Relaxed point defects in Hf3Pt3Sb4 (I-43d)

Each is one defect in a periodic cell, named by the atoms that it adds and removes. Nearby atoms may have rearranged, and its site needn't be the most stable one. Unless it was free, the lattice is the bulk crystal's, which may come from another functional.

Hf in place of one Sb atom (Hf25Pt24Sb31, charge -2, atomic moments summing to 0.7 μB), loosely relaxed in r2SCAN:
80
Lattice="-9.4022 -9.4022 0 -9.4022 0 -9.4022 0 -9.4022 -9.4022" pbc="T T T"
Hf -17.767 -17.8 -17.759
Hf -12.94 -14.113 -16.476
Pt -10.566 -9.371 -16.544
Sb -15.621 -15.594 -15.611
Pt -14.132 -11.767 -15.264
Hf -9.461 -7.017 -15.233
Sb -10.27 -13.227 -14.986
Sb -8.547 -10.278 -15.029
Pt -7.095 -8.231 -14.158
Pt -11.757 -15.271 -14.138
Hf -16.457 -12.943 -14.104
Hf -11.776 -10.569 -14.095
Sb -5.578 -10.254 -13.286
Sb -13.243 -13.248 -13.244
Sb -14.974 -10.263 -13.232
Hf -14.108 -16.475 -12.946
Pt -9.429 -11.727 -12.941
Sb -10.907 -7.922 -12.596
Sb -7.922 -6.204 -12.619
Pt -15.269 -14.145 -11.776
Hf -10.574 -14.083 -11.783
Hf -8.22 -9.416 -11.777
Pt -3.524 -9.419 -11.797
Pt -12.937 -9.417 -11.735
Hf -10.579 -4.686 -11.75
Sb -7.906 -12.579 -10.924
Sb -10.89 -10.889 -10.884
Sb -7.878 -3.224 -10.908
Pt -9.359 -16.545 -10.556
Hf -14.084 -11.772 -10.569
Hf -4.683 -11.732 -10.569
Pt -9.395 -7.062 -10.575
Sb -13.219 -14.987 -10.273
Sb -15.011 -8.559 -10.258
Sb -5.549 -8.539 -10.278
Sb -13.263 -5.58 -10.264
Hf -7.071 -15.206 -9.424
Pt -11.72 -12.946 -9.423
Pt -16.525 -10.572 -9.382
Pt -7.048 -10.566 -9.406
Hf -11.752 -8.214 -9.408
Hf -2.262 -8.232 -9.402
Hf -7.052 -5.878 -9.412
Pt -11.776 -3.523 -9.43
Sb -10.273 -5.55 -8.556
Sb -10.23 -15.014 -8.546
Sb -8.531 -8.535 -8.54
Hf -9.395 -11.749 -8.218
Pt -14.143 -7.065 -8.236
Pt -4.693 -7.062 -8.224
Hf -9.391 -2.287 -8.218
Sb -6.179 -12.603 -7.923
Sb -12.597 -10.919 -7.919
Sb -3.221 -10.91 -7.882
Sb -6.161 -3.223 -7.945
Pt -8.233 -14.06 -7.065
Pt -10.576 -9.391 -7.065
Hf -5.88 -9.392 -7.054
Pt -8.224 -4.708 -7.07
Hf -3.48 -4.734 -7.059
Hf -15.193 -9.44 -7.037
Sb -12.615 -7.902 -6.214
Sb -3.21 -7.929 -6.167
Sb -6.178 -6.183 -6.186
Hf -9.397 -7.052 -5.862
Pt -4.647 -2.434 -5.879
Sb -10.276 -13.248 -5.564
Sb -8.545 -10.273 -5.555
Hf -11.743 -10.578 -4.702
Pt -7.061 -8.22 -4.71
Hf -7.041 -3.51 -4.74
Pt -2.404 -5.876 -4.648
Sb -3.826 -3.82 -3.804
Pt -9.415 -11.768 -3.515
Hf -4.737 -7.061 -3.48
Sb -10.893 -7.889 -3.22
Sb -7.941 -6.167 -3.209
Pt -5.883 -4.67 -2.396
Hf -8.22 -9.403 -2.275
Sb -1.486 -1.48 -1.482

Hf in place of one Sb atom (Hf25Pt24Sb31, charge -4, atomic moments summing to 0.8 μB), loosely relaxed in r2SCAN:
80
Lattice="-9.4022 -9.4022 0 -9.4022 0 -9.4022 0 -9.4022 -9.4022" pbc="T T T"
Hf -17.984 -17.958 -17.934
Hf -12.939 -14.117 -16.457
Pt -10.616 -9.427 -16.53
Sb -15.615 -15.601 -15.607
Hf -9.302 -7.058 -15.371
Pt -14.125 -11.739 -15.245
Sb -8.528 -10.196 -15.056
Sb -10.264 -13.212 -14.981
Pt -11.756 -15.262 -14.149
Hf -16.437 -12.913 -14.094
Hf -11.769 -10.555 -14.082
Pt -7.024 -8.204 -14.002
Sb -5.574 -10.304 -13.296
Sb -13.232 -13.236 -13.227
Sb -14.975 -10.242 -13.218
Pt -9.416 -11.706 -12.953
Hf -14.102 -16.453 -12.924
Sb -10.886 -7.934 -12.624
Sb -7.949 -6.152 -12.615
Pt -15.257 -14.135 -11.755
Hf -10.575 -14.07 -11.773
Hf -8.236 -9.421 -11.775
Pt -3.542 -9.442 -11.786
Hf -10.591 -4.707 -11.764
Pt -12.948 -9.392 -11.713
Sb -7.933 -12.616 -10.905
Sb -10.903 -10.91 -10.888
Sb -7.896 -3.236 -10.918
Pt -9.426 -16.54 -10.621
Hf -4.713 -11.763 -10.578
Pt -9.405 -7.063 -10.574
Hf -14.073 -11.76 -10.549
Sb -13.21 -14.99 -10.261
Sb -5.566 -8.542 -10.277
Sb -13.25 -5.575 -10.295
Sb -15.056 -8.538 -10.214
Pt -11.711 -12.972 -9.397
Pt -16.522 -10.605 -9.425
Pt -7.054 -10.58 -9.419
Hf -2.359 -8.252 -9.449
Hf -11.762 -8.24 -9.412
Hf -7.045 -5.881 -9.411
Pt -11.775 -3.527 -9.432
Hf -7.126 -15.369 -9.28
Sb -10.142 -15.082 -8.513
Sb -8.541 -8.548 -8.546
Sb -10.279 -5.561 -8.549
Hf -9.414 -11.77 -8.236
Pt -4.695 -7.067 -8.222
Pt -14.038 -7.025 -8.219
Hf -9.41 -2.368 -8.221
Sb -6.134 -12.607 -7.935
Sb -12.639 -10.898 -7.931
Sb -3.244 -10.92 -7.894
Sb -6.166 -3.23 -7.948
Pt -10.582 -9.406 -7.07
Hf -15.372 -9.278 -7.096
Pt -8.228 -4.722 -7.07
Hf -3.453 -4.735 -7.072
Pt -8.195 -13.954 -7.002
Hf -5.89 -9.39 -7.042
Sb -12.64 -7.955 -6.168
Sb -3.218 -7.933 -6.16
Sb -6.173 -6.177 -6.181
Hf -9.41 -7.045 -5.87
Pt -4.648 -2.446 -5.903
Sb -10.299 -13.245 -5.568
Sb -8.54 -10.278 -5.573
Hf -11.768 -10.585 -4.728
Pt -7.076 -8.215 -4.715
Pt -2.376 -5.893 -4.673
Hf -7.05 -3.49 -4.723
Sb -3.854 -3.862 -3.827
Pt -9.425 -11.761 -3.528
Hf -4.727 -7.069 -3.48
Sb -10.927 -7.909 -3.253
Sb -7.958 -6.154 -3.229
Pt -5.905 -4.697 -2.365
Hf -8.229 -9.427 -2.349
Sb -1.493 -1.492 -1.491

Pt in place of one Hf atom (Hf23Pt25Sb32, charge +4), relaxed in r2SCAN:
80
Lattice="-9.4022 -9.4022 0 -9.4022 0 -9.4022 0 -9.4022 -9.4022" pbc="T T T"
Sb -17.813 -17.947 -17.919
Hf -12.934 -14.083 -16.464
Pt -10.488 -9.428 -16.465
Sb -15.627 -15.526 -15.599
Pt -14.082 -11.757 -15.272
Hf -9.398 -7.037 -15.236
Sb -10.256 -13.224 -14.955
Sb -8.409 -10.262 -14.976
Pt -11.748 -15.277 -14.127
Hf -16.438 -12.912 -14.077
Hf -11.75 -10.57 -14.124
Pt -6.955 -8.227 -14.095
Sb -14.959 -10.244 -13.274
Sb -13.241 -13.263 -13.24
Sb -5.508 -10.271 -13.152
Hf -14.058 -16.456 -12.877
Pt -9.398 -11.716 -12.918
Sb -10.872 -7.901 -12.649
Sb -7.89 -6.201 -12.65
Pt -15.291 -14.106 -11.758
Pt -12.897 -9.419 -11.81
Hf -10.576 -4.711 -11.756
Hf -10.592 -14.103 -11.727
Hf -8.178 -9.39 -11.736
Pt -3.487 -9.383 -11.69
Sb -7.908 -12.624 -10.909
Sb -10.908 -10.898 -10.876
Sb -7.869 -3.184 -10.849
Pt -9.414 -16.491 -10.562
Hf -14.045 -11.75 -10.62
Hf -4.732 -11.76 -10.565
Pt -9.371 -7.044 -10.615
Sb -14.936 -8.496 -10.37
Sb -13.246 -14.957 -10.255
Sb -13.268 -5.608 -10.272
Sb -5.555 -8.554 -10.229
Hf -7.109 -15.236 -9.381
Pt -16.321 -10.568 -9.394
Pt -7.061 -10.593 -9.405
Hf -11.738 -8.205 -9.428
Hf -2.336 -8.245 -9.382
Hf -7.037 -5.925 -9.398
Pt -11.799 -3.557 -9.432
Pt -11.77 -12.916 -9.35
Sb -8.58 -8.568 -8.553
Sb -10.284 -5.588 -8.58
Sb -10.269 -14.974 -8.524
Hf -9.408 -11.742 -8.206
Pt -14.183 -7.055 -8.241
Pt -4.673 -7.063 -8.217
Hf -9.408 -2.375 -8.24
Sb -6.19 -12.608 -7.895
Sb -12.755 -10.863 -7.863
Sb -3.183 -10.893 -7.908
Sb -6.227 -3.304 -7.948
Pt -8.268 -14.05 -7.051
Pt -15.279 -9.372 -7.052
Pt -10.659 -9.393 -7.058
Hf -5.876 -9.411 -7.056
Pt -8.266 -4.756 -7.051
Hf -3.614 -4.707 -7.038
Sb -12.696 -7.879 -6.215
Sb -3.152 -7.912 -6.202
Sb -6.208 -6.229 -6.215
Hf -9.405 -7.068 -5.887
Pt -4.86 -2.335 -5.872
Sb -8.589 -10.265 -5.57
Sb -10.302 -13.2 -5.537
Hf -11.75 -10.575 -4.672
Pt -7.082 -8.231 -4.725
Pt -2.379 -5.839 -4.679
Hf -7.117 -3.586 -4.697
Sb -3.904 -3.805 -3.885
Hf -4.722 -7.048 -3.567
Pt -9.351 -11.774 -3.491
Sb -10.89 -7.921 -3.229
Sb -7.935 -6.202 -3.201
Pt -5.876 -4.725 -2.37
Hf -8.178 -9.4 -2.346
Sb -1.462 -1.518 -1.466

Pt in place of one Hf atom (Hf23Pt25Sb32, charge -2), loosely relaxed in r2SCAN:
80
Lattice="-9.4022 -9.4022 0 -9.4022 0 -9.4022 0 -9.4022 -9.4022" pbc="T T T"
Sb -18.277 -18.268 -18.232
Pt -16.623 -16.998 -16.822
Hf -12.8 -14.08 -16.418
Pt -10.624 -9.478 -16.371
Sb -15.315 -15.431 -15.301
Pt -14.07 -11.773 -15.264
Hf -9.422 -7.181 -15.283
Sb -8.462 -10.277 -14.98
Sb -10.211 -13.242 -14.94
Pt -11.699 -15.28 -14.086
Hf -16.409 -12.911 -14.082
Hf -11.726 -10.587 -14.071
Pt -7.108 -8.229 -13.922
Sb -5.52 -10.276 -13.344
Sb -13.204 -13.245 -13.194
Sb -14.951 -10.275 -13.228
Pt -9.411 -11.726 -12.915
Hf -14.082 -16.501 -12.831
Sb -10.885 -7.926 -12.591
Sb -7.944 -6.13 -12.577
Hf -8.246 -9.424 -11.755
Hf -10.591 -4.733 -11.761
Pt -15.247 -14.108 -11.719
Hf -10.548 -14.105 -11.748
Pt -12.927 -9.413 -11.745
Pt -3.539 -9.442 -11.728
Sb -7.905 -12.618 -10.905
Sb -10.901 -10.915 -10.866
Sb -7.922 -3.272 -10.913
Pt -9.423 -16.421 -10.619
Hf -4.737 -11.766 -10.596
Hf -14.056 -11.729 -10.518
Pt -9.398 -7.098 -10.549
Sb -5.588 -8.563 -10.267
Sb -13.258 -5.548 -10.312
Sb -13.216 -14.988 -10.241
Sb -14.915 -8.52 -10.157
Pt -16.46 -10.599 -9.56
Hf -7.052 -15.322 -9.488
Pt -11.697 -12.972 -9.386
Pt -7.052 -10.603 -9.389
Hf -2.408 -8.253 -9.428
Hf -7.013 -5.876 -9.37
Pt -11.726 -3.552 -9.415
Hf -11.777 -8.256 -9.34
Sb -10.218 -15.014 -8.526
Sb -8.534 -8.569 -8.524
Sb -10.247 -5.594 -8.541
Hf -9.397 -11.807 -8.202
Pt -4.708 -7.09 -8.217
Pt -13.925 -6.887 -8.176
Hf -9.399 -2.455 -8.185
Sb -6.134 -12.665 -7.941
Sb -12.644 -10.915 -7.928
Sb -3.229 -10.918 -7.939
Sb -6.208 -3.18 -7.928
Pt -8.164 -14.132 -7.063
Pt -10.573 -9.439 -7.057
Pt -8.207 -4.75 -7.052
Hf -3.487 -4.738 -7.063
Hf -5.886 -9.427 -7.046
Sb -3.241 -7.946 -6.177
Sb -6.167 -6.203 -6.171
Sb -12.626 -7.946 -6.142
Hf -9.419 -7.073 -5.871
Pt -4.598 -2.538 -5.902
Sb -10.22 -13.31 -5.563
Sb -8.541 -10.314 -5.575
Hf -11.815 -10.571 -4.731
Pt -7.062 -8.256 -4.712
Pt -2.354 -5.921 -4.716
Hf -7.011 -3.477 -4.733
Sb -3.791 -3.875 -3.81
Pt -9.417 -11.766 -3.532
Hf -4.718 -7.078 -3.466
Sb -10.902 -7.955 -3.223
Sb -7.921 -6.197 -3.243
Hf -8.256 -9.413 -2.444
Pt -5.887 -4.69 -2.427
Sb -1.516 -1.534 -1.518

Pt in place of one Hf atom (Hf23Pt25Sb32, charge -4), loosely relaxed in r2SCAN:
80
Lattice="-9.4022 -9.4022 0 -9.4022 0 -9.4022 0 -9.4022 -9.4022" pbc="T T T"
Sb -17.949 -17.904 -17.928
Hf -12.905 -14.114 -16.435
Pt -10.578 -9.422 -16.45
Sb -15.617 -15.658 -15.58
Pt -14.112 -11.751 -15.277
Hf -9.342 -7.078 -15.286
Sb -10.248 -13.221 -14.962
Sb -8.514 -10.311 -14.974
Pt -11.723 -15.262 -14.115
Hf -16.417 -12.948 -14.119
Hf -11.753 -10.582 -14.099
Pt -7.086 -8.23 -13.946
Sb -5.527 -10.28 -13.293
Sb -13.239 -13.246 -13.241
Sb -14.978 -10.266 -13.232
Hf -14.1 -16.465 -12.933
Pt -9.44 -11.769 -12.891
Sb -10.869 -7.924 -12.624
Sb -7.946 -6.158 -12.595
Pt -15.267 -14.118 -11.757
Hf -10.595 -14.099 -11.753
Pt -12.926 -9.401 -11.785
Hf -8.244 -9.441 -11.773
Hf -10.592 -4.696 -11.758
Pt -3.525 -9.396 -11.73
Sb -7.922 -12.615 -10.874
Sb -10.913 -10.894 -10.867
Sb -7.921 -3.24 -10.919
Pt -9.415 -16.435 -10.604
Hf -4.721 -11.736 -10.587
Pt -9.41 -7.069 -10.564
Hf -14.103 -11.738 -10.549
Sb -13.226 -14.976 -10.265
Sb -5.581 -8.523 -10.28
Sb -13.218 -5.544 -10.316
Sb -14.93 -8.518 -10.213
Pt -16.504 -10.578 -9.554
Hf -7.042 -15.285 -9.395
Pt -11.741 -12.94 -9.396
Pt -7.037 -10.573 -9.401
Hf -11.787 -8.231 -9.371
Hf -2.329 -8.234 -9.404
Hf -7.037 -5.853 -9.391
Pt -11.742 -3.517 -9.387
Sb -10.236 -14.97 -8.541
Sb -8.545 -8.549 -8.537
Sb -10.266 -5.566 -8.544
Hf -9.43 -11.756 -8.206
Pt -4.698 -7.068 -8.226
Pt -14.02 -6.893 -8.208
Hf -9.349 -2.323 -8.197
Sb -6.173 -12.627 -7.929
Sb -12.669 -10.879 -7.934
Sb -3.222 -10.885 -7.915
Sb -6.205 -3.171 -7.924
Pt -15.919 -9.375 -7.071
Pt -10.593 -9.401 -7.061
Hf -5.886 -9.391 -7.054
Pt -8.225 -4.73 -7.055
Hf -3.495 -4.699 -7.066
Pt -8.217 -14.076 -7.043
Sb -12.653 -7.915 -6.167
Sb -3.206 -7.917 -6.188
Sb -6.174 -6.181 -6.19
Hf -9.428 -7.052 -5.865
Pt -4.625 -2.485 -5.893
Sb -10.265 -13.243 -5.56
Sb -8.548 -10.269 -5.565
Hf -11.805 -10.555 -4.721
Pt -7.052 -8.225 -4.714
Pt -2.339 -5.892 -4.713
Hf -7.047 -3.493 -4.732
Sb -3.823 -3.865 -3.811
Pt -9.416 -11.739 -3.529
Hf -4.723 -7.07 -3.492
Sb -10.899 -7.919 -3.234
Sb -7.924 -6.171 -3.234
Pt -5.892 -4.692 -2.362
Hf -8.24 -9.38 -2.331
Sb -1.488 -1.488 -1.482

Pt in place of one Hf atom (Hf23Pt25Sb32, charge -3, atomic moments summing to 0.7 μB), loosely relaxed in r2SCAN:
80
Lattice="-9.4022 -9.4022 0 -9.4022 0 -9.4022 0 -9.4022 -9.4022" pbc="T T T"
Sb -18.217 -18.25 -18.206
Pt -16.615 -16.92 -16.779
Hf -12.798 -14.088 -16.413
Pt -10.616 -9.474 -16.384
Sb -15.281 -15.395 -15.265
Pt -14.071 -11.765 -15.265
Hf -9.426 -7.172 -15.276
Sb -8.458 -10.281 -14.987
Sb -10.212 -13.238 -14.948
Pt -11.688 -15.28 -14.084
Hf -16.413 -12.902 -14.093
Hf -11.732 -10.583 -14.072
Pt -7.111 -8.234 -13.914
Sb -5.514 -10.274 -13.353
Sb -13.2 -13.242 -13.198
Sb -14.957 -10.278 -13.225
Pt -9.413 -11.726 -12.92
Hf -14.074 -16.504 -12.831
Sb -10.898 -7.929 -12.585
Sb -7.949 -6.139 -12.582
Hf -10.55 -14.101 -11.75
Hf -8.243 -9.428 -11.758
Hf -10.587 -4.738 -11.761
Pt -15.247 -14.118 -11.728
Pt -3.537 -9.451 -11.72
Pt -12.938 -9.413 -11.739
Sb -7.911 -12.614 -10.906
Sb -10.907 -10.918 -10.867
Sb -7.948 -3.303 -10.935
Pt -9.421 -16.438 -10.625
Hf -4.733 -11.767 -10.595
Hf -14.083 -11.748 -10.52
Pt -9.404 -7.107 -10.547
Sb -5.585 -8.56 -10.267
Sb -13.262 -5.544 -10.311
Sb -13.216 -14.993 -10.242
Sb -14.926 -8.529 -10.132
Pt -16.478 -10.63 -9.617
Hf -7.058 -15.323 -9.489
Pt -11.698 -12.977 -9.385
Pt -7.049 -10.601 -9.391
Hf -2.387 -8.257 -9.42
Hf -7.022 -5.873 -9.381
Pt -11.722 -3.556 -9.413
Hf -11.788 -8.266 -9.34
Sb -10.206 -15.017 -8.533
Sb -8.536 -8.571 -8.521
Sb -10.25 -5.597 -8.538
Hf -9.402 -11.808 -8.203
Pt -4.709 -7.092 -8.218
Pt -13.91 -6.885 -8.173
Hf -9.378 -2.433 -8.205
Sb -6.127 -12.661 -7.945
Sb -12.645 -10.92 -7.929
Sb -3.221 -10.924 -7.937
Sb -6.208 -3.167 -7.929
Pt -8.17 -14.085 -7.061
Pt -10.577 -9.442 -7.055
Pt -8.206 -4.748 -7.06
Hf -3.487 -4.736 -7.063
Hf -5.881 -9.427 -7.047
Sb -3.24 -7.951 -6.18
Sb -6.167 -6.199 -6.174
Sb -12.625 -7.946 -6.134
Hf -9.416 -7.074 -5.87
Pt -4.593 -2.544 -5.899
Sb -10.233 -13.318 -5.565
Sb -8.538 -10.311 -5.574
Hf -11.814 -10.575 -4.731
Pt -7.057 -8.254 -4.715
Pt -2.372 -5.925 -4.712
Hf -7.007 -3.477 -4.737
Sb -3.792 -3.875 -3.802
Pt -9.444 -11.766 -3.547
Hf -4.724 -7.081 -3.455
Sb -10.905 -7.96 -3.225
Sb -7.925 -6.198 -3.244
Hf -8.256 -9.437 -2.432
Pt -5.894 -4.687 -2.424
Sb -1.51 -1.536 -1.509

Pt in place of one Sb atom (Hf24Pt25Sb31, charge -1), relaxed in r2SCAN:
80
Lattice="-9.4022 -9.4022 0 -9.4022 0 -9.4022 0 -9.4022 -9.4022" pbc="T T T"
Pt -17.94 -18.073 -18.124
Hf -12.948 -14.106 -16.472
Pt -10.572 -9.44 -16.427
Sb -15.629 -15.629 -15.626
Hf -9.424 -7.094 -15.367
Pt -14.124 -11.745 -15.272
Sb -10.277 -13.204 -14.98
Sb -8.539 -10.271 -14.993
Pt -11.76 -15.255 -14.147
Hf -16.472 -12.935 -14.115
Hf -11.771 -10.566 -14.099
Pt -7.098 -8.236 -14.116
Sb -13.268 -13.257 -13.265
Sb -5.554 -10.243 -13.251
Sb -14.979 -10.267 -13.234
Hf -14.106 -16.476 -12.939
Pt -9.394 -11.749 -12.919
Sb -10.884 -7.919 -12.618
Sb -7.941 -6.192 -12.638
Pt -15.283 -14.149 -11.783
Hf -10.637 -14.072 -11.752
Pt -12.943 -9.376 -11.756
Hf -8.214 -9.423 -11.755
Hf -10.577 -4.697 -11.753
Pt -3.513 -9.392 -11.741
Sb -7.927 -12.63 -10.875
Sb -10.909 -10.892 -10.887
Sb -7.907 -3.251 -10.907
Hf -14.073 -11.784 -10.651
Pt -9.446 -16.373 -10.608
Hf -4.694 -11.74 -10.559
Pt -9.392 -7.067 -10.581
Sb -13.231 -14.984 -10.278
Sb -15.034 -8.527 -10.259
Sb -5.556 -8.542 -10.255
Sb -13.236 -5.565 -10.25
Pt -16.316 -10.683 -9.461
Hf -7.153 -15.398 -9.42
Pt -11.777 -12.921 -9.374
Pt -7.04 -10.592 -9.408
Hf -11.754 -8.209 -9.393
Hf -2.196 -8.219 -9.356
Hf -7.043 -5.895 -9.424
Pt -11.739 -3.518 -9.394
Sb -10.248 -5.559 -8.558
Sb -10.274 -14.987 -8.539
Sb -8.543 -8.559 -8.544
Hf -9.411 -11.755 -8.202
Pt -14.115 -7.093 -8.229
Pt -4.685 -7.058 -8.222
Hf -9.318 -2.269 -8.195
Sb -6.174 -12.64 -7.918
Sb -12.654 -10.862 -7.918
Sb -3.221 -10.895 -7.906
Sb -6.161 -3.274 -7.897
Pt -8.241 -14.114 -7.086
Hf -15.458 -9.413 -7.143
Pt -10.586 -9.402 -7.056
Hf -5.887 -9.41 -7.058
Pt -8.236 -4.705 -7.037
Hf -3.53 -4.699 -7.046
Sb -12.629 -7.911 -6.183
Sb -3.197 -7.905 -6.196
Sb -6.208 -6.215 -6.2
Hf -9.42 -7.057 -5.856
Pt -4.702 -2.351 -5.865
Sb -10.262 -13.228 -5.558
Sb -8.543 -10.256 -5.549
Hf -11.754 -10.553 -4.708
Pt -7.046 -8.229 -4.687
Pt -2.341 -5.873 -4.702
Hf -7.059 -3.533 -4.694
Sb -3.846 -3.841 -3.833
Pt -9.405 -11.742 -3.51
Hf -4.711 -7.039 -3.519
Sb -10.904 -7.884 -3.232
Sb -7.928 -6.166 -3.237
Pt -5.878 -4.713 -2.334
Hf -8.232 -9.356 -2.207
Sb -1.488 -1.49 -1.483

Pt in place of one Sb atom (Hf24Pt25Sb31, charge -3), relaxed in r2SCAN:
80
Lattice="-9.4022 -9.4022 0 -9.4022 0 -9.4022 0 -9.4022 -9.4022" pbc="T T T"
Pt -18.067 -18.091 -18.098
Hf -12.945 -14.115 -16.484
Pt -10.642 -9.435 -16.368
Sb -15.631 -15.635 -15.629
Hf -9.44 -7.146 -15.435
Pt -14.143 -11.765 -15.269
Sb -10.283 -13.218 -14.974
Sb -8.562 -10.264 -14.979
Pt -11.766 -15.269 -14.147
Hf -16.474 -12.949 -14.109
Hf -11.772 -10.621 -14.097
Pt -7.106 -8.236 -14.122
Sb -13.27 -13.268 -13.271
Sb -14.971 -10.272 -13.233
Sb -5.56 -10.237 -13.239
Hf -14.103 -16.481 -12.932
Pt -9.371 -11.771 -12.914
Sb -10.854 -7.921 -12.647
Sb -7.933 -6.185 -12.635
Pt -15.275 -14.148 -11.782
Hf -10.637 -14.08 -11.774
Pt -12.908 -9.379 -11.783
Hf -8.216 -9.43 -11.748
Pt -3.506 -9.411 -11.736
Hf -10.566 -4.691 -11.748
Sb -7.917 -12.647 -10.864
Sb -10.896 -10.899 -10.896
Sb -7.886 -3.237 -10.909
Pt -9.465 -16.352 -10.642
Hf -14.083 -11.768 -10.637
Pt -9.399 -7.058 -10.579
Hf -4.694 -11.741 -10.546
Sb -13.228 -14.978 -10.285
Sb -14.963 -8.558 -10.27
Sb -5.549 -8.54 -10.252
Sb -13.23 -5.557 -10.239
Pt -16.329 -10.647 -9.454
Hf -7.169 -15.486 -9.415
Pt -11.772 -12.915 -9.383
Pt -7.05 -10.588 -9.406
Hf -11.741 -8.223 -9.414
Hf -7.056 -5.868 -9.425
Pt -11.731 -3.501 -9.409
Hf -2.155 -8.192 -9.297
Sb -10.273 -14.979 -8.559
Sb -8.541 -8.547 -8.546
Sb -10.256 -5.545 -8.548
Hf -9.411 -11.756 -8.202
Pt -14.122 -7.105 -8.234
Pt -4.687 -7.041 -8.233
Hf -9.285 -2.142 -8.175
Sb -6.178 -12.644 -7.921
Sb -12.651 -10.866 -7.919
Sb -3.241 -10.908 -7.89
Sb -6.167 -3.266 -7.9
Hf -15.48 -9.41 -7.164
Pt -8.239 -14.13 -7.107
Pt -10.584 -9.4 -7.068
Hf -5.882 -9.41 -7.059
Hf -3.529 -4.699 -7.061
Pt -8.242 -4.696 -7.04
Sb -12.635 -7.922 -6.187
Sb -3.26 -7.899 -6.162
Sb -6.206 -6.202 -6.209
Hf -9.418 -7.053 -5.856
Pt -4.717 -2.331 -5.864
Sb -10.243 -13.225 -5.555
Sb -8.544 -10.256 -5.554
Hf -11.748 -10.555 -4.701
Pt -7.039 -8.232 -4.701
Pt -2.326 -5.863 -4.712
Hf -7.057 -3.544 -4.698
Sb -3.845 -3.842 -3.839
Pt -9.397 -11.727 -3.5
Hf -4.701 -7.065 -3.518
Sb -7.909 -6.172 -3.253
Sb -10.912 -7.897 -3.246
Pt -5.87 -4.717 -2.33
Hf -8.187 -9.305 -2.133
Sb -1.468 -1.47 -1.466

Pt in place of one Sb atom (Hf24Pt25Sb31, charge -2, atomic moments summing to 0.7 μB), relaxed in r2SCAN:
80
Lattice="-9.4022 -9.4022 0 -9.4022 0 -9.4022 0 -9.4022 -9.4022" pbc="T T T"
Pt -17.996 -18.084 -18.113
Hf -12.946 -14.111 -16.478
Pt -10.607 -9.432 -16.4
Sb -15.63 -15.633 -15.627
Hf -9.435 -7.121 -15.397
Pt -14.132 -11.755 -15.271
Sb -10.28 -13.21 -14.978
Sb -8.553 -10.266 -14.989
Pt -11.763 -15.261 -14.147
Hf -16.471 -12.943 -14.112
Hf -11.77 -10.591 -14.1
Pt -7.103 -8.236 -14.118
Sb -13.267 -13.261 -13.266
Sb -14.974 -10.27 -13.235
Sb -5.556 -10.239 -13.244
Hf -14.104 -16.478 -12.937
Pt -9.383 -11.758 -12.917
Sb -10.869 -7.92 -12.633
Sb -7.938 -6.188 -12.636
Pt -15.278 -14.149 -11.784
Hf -10.634 -14.077 -11.762
Pt -12.926 -9.377 -11.77
Hf -8.215 -9.427 -11.751
Hf -10.569 -4.694 -11.751
Pt -3.509 -9.401 -11.735
Sb -7.923 -12.638 -10.87
Sb -10.903 -10.896 -10.892
Sb -7.896 -3.247 -10.909
Pt -9.454 -16.364 -10.624
Hf -14.078 -11.775 -10.644
Hf -4.695 -11.74 -10.551
Pt -9.396 -7.064 -10.579
Sb -13.229 -14.981 -10.281
Sb -14.998 -8.543 -10.266
Sb -5.554 -8.541 -10.254
Sb -13.232 -5.56 -10.244
Pt -16.321 -10.667 -9.46
Hf -7.159 -15.439 -9.417
Pt -11.773 -12.919 -9.378
Pt -7.046 -10.59 -9.406
Hf -11.749 -8.218 -9.405
Hf -7.05 -5.882 -9.425
Pt -11.731 -3.508 -9.401
Hf -2.18 -8.207 -9.33
Sb -10.253 -5.553 -8.552
Sb -10.273 -14.984 -8.547
Sb -8.542 -8.552 -8.543
Hf -9.412 -11.755 -8.202
Pt -14.118 -7.1 -8.232
Pt -4.686 -7.051 -8.228
Hf -9.305 -2.211 -8.185
Sb -6.176 -12.641 -7.919
Sb -12.653 -10.865 -7.918
Sb -3.231 -10.901 -7.898
Sb -6.164 -3.271 -7.898
Hf -15.476 -9.411 -7.156
Pt -8.24 -14.121 -7.096
Pt -10.586 -9.402 -7.062
Hf -5.886 -9.409 -7.058
Hf -3.529 -4.698 -7.054
Pt -8.238 -4.701 -7.04
Sb -12.631 -7.916 -6.184
Sb -3.23 -7.902 -6.179
Sb -6.206 -6.208 -6.203
Hf -9.419 -7.055 -5.855
Pt -4.711 -2.34 -5.864
Sb -10.253 -13.226 -5.556
Sb -8.543 -10.256 -5.552
Hf -11.752 -10.553 -4.704
Pt -7.043 -8.231 -4.694
Pt -2.335 -5.867 -4.705
Hf -7.058 -3.538 -4.696
Sb -3.846 -3.84 -3.836
Pt -9.399 -11.734 -3.505
Hf -4.706 -7.052 -3.518
Sb -10.908 -7.89 -3.239
Sb -7.918 -6.169 -3.244
Pt -5.874 -4.714 -2.332
Hf -8.21 -9.334 -2.171
Sb -1.475 -1.479 -1.474
